Relaxed structures: Fd-3m ZrW2(100) on Fm-3m Cu(100)

2 cells of ZrW2(100) on 9 of Cu(100), with [010] along [011]; the film is strained by −0.5% and −0.5% in the plane and +0.4% along its normal. The learned potential PET-MAD placed the film on the substrate, for up to three pairs of terminations. DFT then relaxed up to 6 Å on each side of the interface, with the rest of the substrate held and the rest of the film rigid, and the same atoms of each slab alone.

The interface (63 Cu, 28 W and 14 Zr atoms), relaxed in r2SCAN+rVV10:
105
Lattice="7.5718 0 0 0 7.5718 0 0 0 38.4" pbc="T T F"
Cu 0 2.523 6.926
Cu 2.524 2.523 6.926
Cu 5.048 2.523 6.926
Cu 0 5.047 6.926
Cu 2.524 5.047 6.926
Cu 5.048 5.047 6.926
Cu 0 7.57 6.926
Cu 2.524 7.57 6.926
Cu 5.048 7.57 6.926
Cu 1.261 1.261 8.644
Cu 3.785 1.261 8.644
Cu 6.309 1.261 8.644
Cu 1.261 3.784 8.644
Cu 3.785 3.784 8.644
Cu 6.309 3.784 8.644
Cu 1.261 6.308 8.644
Cu 3.785 6.308 8.644
Cu 6.309 6.308 8.644
Cu 0.001 0.001 10.422
Cu 2.525 0.001 10.422
Cu 5.048 0.001 10.422
Cu 0.001 2.525 10.422
Cu 2.525 2.525 10.422
Cu 5.048 2.525 10.422
Cu 0.001 5.049 10.422
Cu 2.525 5.049 10.422
Cu 5.048 5.049 10.422
Cu 1.262 1.262 12.176
Cu 3.786 1.262 12.176
Cu 6.31 1.262 12.176
Cu 1.262 3.786 12.176
Cu 3.786 3.786 12.176
Cu 6.31 3.786 12.176
Cu 1.262 6.31 12.176
Cu 3.786 6.31 12.176
Cu 6.31 6.31 12.176
Cu 2.54 0.026 13.944
Cu 5.022 2.509 13.944
Cu 0.006 5.042 13.941
Cu 7.562 0.016 13.953
Cu 7.54 2.498 13.99
Cu 2.479 2.569 13.98
Cu 2.55 5.079 13.989
Cu 5.032 5.058 13.953
Cu 5.058 7.562 13.973
Cu 3.739 1.309 15.641
Cu 6.226 3.736 15.642
Cu 1.313 6.394 15.643
Cu 1.187 3.861 15.742
Cu 6.384 6.237 15.711
Cu 1.189 1.283 15.776
Cu 3.765 3.86 15.776
Cu 6.234 1.108 15.854
Cu 3.94 6.386 15.854
Cu 7.404 2.583 17.371
Cu 2.466 5.217 17.372
Cu 2.647 0.219 17.456
Cu 4.829 2.402 17.456
Cu 2.41 2.638 17.529
Cu 5.947 4.929 17.713
Cu 0.12 6.675 17.713
Cu 5.08 7.544 18.845
Cu 1.097 3.952 19.048
W 0.425 1.014 19.352
W 4.035 4.624 19.352
W 6.019 2.961 19.525
W 2.088 6.602 19.526
Zr 3.185 1.864 20.253
Zr 6.872 5.75 20.342
W 5.989 0.947 21.279
W 0.317 2.835 21.322
W 2.215 4.733 21.322
W 4.103 6.633 21.279
Zr 1.253 0.012 22.251
Zr 5.037 3.796 22.251
W 4.094 0.956 23.201
W 2.209 2.841 23.209
W 0.311 4.738 23.227
W 5.99 6.631 23.203
Zr 6.937 1.898 24.171
Zr 3.152 5.685 24.171
W 2.207 0.95 25.131
W 4.099 2.843 25.131
W 5.993 4.735 25.131
W 0.313 6.629 25.131
Zr 5.046 0.004 26.085
Zr 1.261 3.79 26.085
W 0.321 0.945 27.044
W 5.99 2.847 27.042
W 4.107 4.731 27.044
W 2.204 6.633 27.042
Zr 3.154 1.894 28.005
Zr 6.94 5.68 28.005
W 0.316 2.843 28.946
W 4.102 6.629 28.946
W 5.998 0.954 28.951
W 2.212 4.74 28.951
Zr 1.268 0.002 29.899
Zr 5.054 3.788 29.899
W 4.101 0.957 30.815
W 2.228 2.837 30.813
W 0.315 4.743 30.815
W 6.014 6.623 30.813
Zr 6.956 1.909 31.578
Zr 3.17 5.694 31.578

The strained slab of Fd-3m ZrW2(100) alone (28 W and 14 Zr atoms), relaxed in r2SCAN+rVV10:
42
Lattice="7.5718 0 0 0 7.5718 0 0 0 25.6" pbc="T T F"
W 0.383 0.88 6.78
W 5.916 2.919 6.78
W 4.169 4.666 6.78
W 2.13 6.705 6.78
Zr 3.15 1.899 7.558
Zr 6.935 5.685 7.558
W 5.984 0.948 8.511
W 0.314 2.85 8.511
W 2.199 4.734 8.511
W 4.1 6.636 8.511
Zr 1.256 0.006 9.491
Zr 5.042 3.792 9.491
W 4.092 0.957 10.428
W 2.207 2.842 10.428
W 0.306 4.743 10.428
W 5.993 6.628 10.428
Zr 6.935 1.9 11.399
Zr 3.15 5.686 11.399
W 2.203 0.953 12.353
W 4.096 2.846 12.353
W 5.989 4.738 12.353
W 0.31 6.632 12.353
Zr 5.043 0.007 13.307
Zr 1.257 3.793 13.307
W 0.317 0.948 14.266
W 5.986 2.85 14.264
W 4.103 4.734 14.266
W 2.2 6.636 14.264
Zr 3.151 1.897 15.227
Zr 6.937 5.683 15.227
W 5.995 0.957 16.173
W 0.312 2.846 16.168
W 2.209 4.743 16.173
W 4.098 6.632 16.168
Zr 1.264 0.005 17.121
Zr 5.05 3.791 17.121
W 4.097 0.96 18.037
W 2.224 2.84 18.035
W 0.311 4.746 18.037
W 6.01 6.626 18.035
Zr 6.952 1.912 18.8
Zr 3.166 5.697 18.8

The interface (63 Cu, 28 W and 14 Zr atoms), relaxed in r2SCAN+rVV10:
105
Lattice="7.5718 0 0 0 7.5718 0 0 0 38.4" pbc="T T F"
Cu 0 2.523 7.05
Cu 2.524 2.523 7.05
Cu 5.048 2.523 7.05
Cu 0 5.047 7.05
Cu 2.524 5.047 7.05
Cu 5.048 5.047 7.05
Cu 0 7.57 7.05
Cu 2.524 7.57 7.05
Cu 5.048 7.57 7.05
Cu 1.261 1.261 8.768
Cu 3.785 1.261 8.768
Cu 6.309 1.261 8.768
Cu 1.261 3.784 8.768
Cu 3.785 3.784 8.768
Cu 6.309 3.784 8.768
Cu 1.261 6.308 8.768
Cu 3.785 6.308 8.768
Cu 6.309 6.308 8.768
Cu 0.001 0.001 10.545
Cu 2.525 0.001 10.545
Cu 5.048 0.001 10.545
Cu 0.001 2.525 10.545
Cu 2.525 2.525 10.545
Cu 5.048 2.525 10.545
Cu 0.001 5.049 10.545
Cu 2.525 5.049 10.545
Cu 5.048 5.049 10.545
Cu 1.262 1.262 12.299
Cu 3.786 1.262 12.299
Cu 6.31 1.262 12.299
Cu 1.262 3.786 12.299
Cu 3.786 3.786 12.299
Cu 6.31 3.786 12.299
Cu 1.262 6.31 12.299
Cu 3.786 6.31 12.299
Cu 6.31 6.31 12.299
Cu 2.537 0.009 14.011
Cu 5.09 0.012 14.07
Cu 7.53 0.009 14.06
Cu 7.566 2.536 14.121
Cu 2.54 2.568 14.07
Cu 5.105 2.584 14.109
Cu 2.538 5.006 14.06
Cu 5.058 5.043 14.121
Cu 7.514 4.991 14.1
Cu 1.239 6.278 15.628
Cu 3.834 1.309 15.69
Cu 1.325 1.229 15.751
Cu 3.754 6.371 15.768
Cu 6.361 1.314 15.95
Cu 1.233 3.752 15.93
Cu 6.27 6.279 15.93
Cu 3.839 3.845 15.961
Cu 6.32 3.796 16.123
Cu 0.214 7.364 17.418
Cu 4.878 0.239 17.518
Cu 2.743 2.356 17.497
Cu 2.304 5.267 17.453
Cu 2.537 0.014 17.636
Cu 0.294 2.28 17.759
Cu 4.817 5.346 17.776
Cu 7.439 4.901 18.198
Cu 5.311 2.769 18.281
Zr 6.452 0.117 19.48
Zr 2.705 3.89 19.483
W 1.745 1.038 19.95
W 3.591 6.759 19.952
W 7.371 2.979 20.148
W 5.547 4.801 20.155
Zr 0.804 5.807 21.121
Zr 4.552 1.983 21.154
W 7.43 1.067 22.065
W 1.723 2.934 22.065
W 3.633 4.865 22.066
W 5.501 6.729 22.064
Zr 2.678 0.113 22.971
Zr 6.465 3.898 22.997
W 5.515 1.058 23.966
W 3.624 2.948 23.967
W 1.734 4.852 23.963
W 7.42 6.739 23.963
Zr 0.788 2.007 24.925
Zr 4.574 5.793 24.925
W 3.627 1.06 25.879
W 5.52 2.954 25.879
W 7.413 4.846 25.879
W 1.734 6.74 25.879
Zr 6.468 0.113 26.849
Zr 2.682 3.898 26.849
W 1.738 1.058 27.803
W 7.413 2.954 27.8
W 5.524 4.844 27.803
W 3.627 6.74 27.8
Zr 4.576 2.004 28.749
Zr 0.79 5.79 28.749
W 7.42 1.064 29.711
W 1.734 2.951 29.704
W 3.634 4.85 29.711
W 5.52 6.737 29.704
Zr 2.685 0.115 30.604
Zr 6.471 3.901 30.604
W 5.468 1.113 31.433
W 3.694 2.891 31.431
W 1.682 4.899 31.433
W 7.48 6.677 31.431

The strained slab of Fd-3m ZrW2(100) alone (28 W and 14 Zr atoms), relaxed in r2SCAN+rVV10:
42
Lattice="7.5718 0 0 0 7.5718 0 0 0 25.6" pbc="T T F"
Zr 6.508 0.155 6.778
Zr 2.723 3.941 6.778
W 1.801 1.076 7.546
W 7.436 3.013 7.545
W 5.586 4.862 7.546
W 3.65 6.798 7.545
Zr 4.615 2.046 8.497
Zr 0.829 5.832 8.497
W 7.454 1.099 9.414
W 1.775 2.992 9.414
W 3.669 4.885 9.414
W 5.561 6.778 9.414
Zr 2.722 0.152 10.357
Zr 6.507 3.938 10.357
W 5.563 1.096 11.337
W 3.666 2.994 11.337
W 1.778 4.882 11.337
W 7.452 6.78 11.337
Zr 0.829 2.045 12.291
Zr 4.615 5.83 12.291
W 3.668 1.098 13.246
W 5.561 2.992 13.246
W 7.454 4.884 13.246
W 1.775 6.777 13.246
Zr 6.509 0.15 14.215
Zr 2.723 3.936 14.215
W 1.779 1.095 15.169
W 7.454 2.991 15.166
W 5.565 4.881 15.169
W 3.668 6.777 15.166
Zr 4.617 2.042 16.115
Zr 0.831 5.828 16.115
W 7.46 1.102 17.077
W 1.775 2.988 17.07
W 3.674 4.888 17.077
W 5.561 6.774 17.07
Zr 2.726 0.153 17.97
Zr 6.512 3.939 17.97
W 5.508 1.151 18.799
W 3.735 2.929 18.797
W 1.723 4.937 18.799
W 7.521 6.714 18.797
